Relaxed crystal structures

Hg3SnF6 (C2/m), relaxed in r2SCAN+rVV10:
{"group": "C2/m", "cell": {"a": 10.605, "b": 6.044, "c": 5.343, "beta": 95.59}, "sites": [["Sn", "2a", 0, 0, 0], ["Hg", "2d", 0, 0.5, 0.5], ["Hg", "4i", 0.7139, 0, 0.3049], ["F", "4i", 0.0993, 0, 0.3281], ["F", "8j", 0.8822, 0.2228, 0.1224]]}

Hg5Sn2F12 (P-1), relaxed in r2SCAN+rVV10:
{"group": "P-1", "cell": {"a": 10.964, "b": 5.715, "c": 5.184, "alpha": 78.1, "beta": 92.04, "gamma": 97.02}, "sites": [["Hg", "1e", 0.5, 0.5, 0], ["Hg", "2i", 0.4112, 0.1385, 0.7944], ["Hg", "2i", 0.0367, 0.1729, 0.1102], ["Sn", "2i", 0.2265, 0.6475, 0.4434], ["F", "2i", 0.3814, 0.817, 0.5722], ["F", "2i", 0.073, 0.4891, 0.2946], ["F", "2i", 0.135, 0.8985, 0.5248], ["F", "2i", 0.3136, 0.3899, 0.363], ["F", "2i", 0.1959, 0.4516, 0.7961], ["F", "2i", 0.2577, 0.8418, 0.0889]]}

Hg5Sn2F12 (P-1), relaxed in r2SCAN+rVV10:
{"group": "P-1", "cell": {"a": 8.286, "b": 8.151, "c": 7.775, "alpha": 56.89, "beta": 53.39, "gamma": 55.43}, "sites": [["Hg", "1a", 0, 0, 0], ["Hg", "2i", 0.1686, -0.0069, 0.196], ["Hg", "2i", 0.3944, 0.4204, 0.5183], ["Sn", "2i", 0.299, 0.276, 0.2702], ["F", "2i", 0.1985, 0.2692, 0.5838], ["F", "2i", 0.4013, 0.2721, -0.0307], ["F", "2i", 0.5814, 0.1757, 0.2587], ["F", "2i", 1.0028, 0.3396, 0.3372], ["F", "2i", 0.2657, 0.5643, 0.1801], ["F", "2i", 0.3248, 0.9773, 0.3762]]}

Hg3SnF6 (P-1), relaxed in r2SCAN+rVV10:
{"group": "P-1", "cell": {"a": 6.37, "b": 5.647, "c": 5.186, "alpha": 79.42, "beta": 88.98, "gamma": 110.17}, "sites": [["Sn", "1a", 0, 0, 0], ["Hg", "1f", 0.5, 0, 0.5], ["Hg", "2i", 0.3333, 0.5865, 0.3133], ["F", "2i", 0.2866, 0.2473, 0.095], ["F", "2i", 0.1575, 0.7819, 0.8983], ["F", "2i", 0.0555, 0.2056, 0.6408]]}

Hg5Sn2F12 (P-1), relaxed in r2SCAN+rVV10:
{"group": "P-1", "cell": {"a": 21.931, "b": 5.714, "c": 5.186, "alpha": 78.05, "beta": 92.07, "gamma": 97.04}, "sites": [["Sn", "1a", 0, 0, 0], ["Sn", "1d", 0.5, 0, 0], ["Sn", "2i", 0.273, 0.6999, 0.1096], ["Hg", "2i", 0.1359, 0.8461, 0.5539], ["Hg", "2i", 0.0919, 0.4851, 0.3467], ["Hg", "2i", 0.1807, 0.2083, 0.7572], ["Hg", "2i", 0.3676, 0.1748, 0.4445], ["Hg", "2i", 0.4049, 0.5209, 0.6636], ["F", "2i", 0.0788, 0.1668, 0.1209], ["F", "2i", 0.0426, 0.7412, 0.9172], ["F", "2i", 0.0133, 0.1907, 0.6423], ["F", "2i", 0.4245, 0.8388, 0.8457], ["F", "2i", 0.4535, 0.2491, 0.0809], ["F", "2i", 0.4832, 0.7986, 0.3488], ["F", "2i", 0.1957, 0.5295, 0.9804], ["F", "2i", 0.2291, 0.9568, 0.189], ["F", "2i", 0.2574, 0.5056, 0.4642], ["F", "2i", 0.3496, 0.8599, 0.2571], ["F", "2i", 0.3191, 0.4498, 0.0288], ["F", "2i", 0.2882, 0.8956, 0.7564]]}

Hg5Sn2F12 (P-1), relaxed in r2SCAN+rVV10:
{"group": "P-1", "cell": {"a": 11.793, "b": 5.375, "c": 5.323, "alpha": 78.41, "beta": 89.45, "gamma": 73.18}, "sites": [["Hg", "1d", 0.5, 0, 0], ["Hg", "2i", 0.4151, 0.7148, 0.7632], ["Hg", "2i", 0.0605, 0.8757, 0.8434], ["Sn", "2i", 0.2263, 0.3769, 0.4117], ["F", "2i", 0.3796, 0.4119, 0.5472], ["F", "2i", 0.0699, 0.3936, 0.279], ["F", "2i", 0.1543, 0.7283, 0.5151], ["F", "2i", 0.3164, 0.0365, 0.3284], ["F", "2i", 0.2037, 0.1855, 0.7517], ["F", "2i", 0.2562, 0.5645, 0.0704]]}
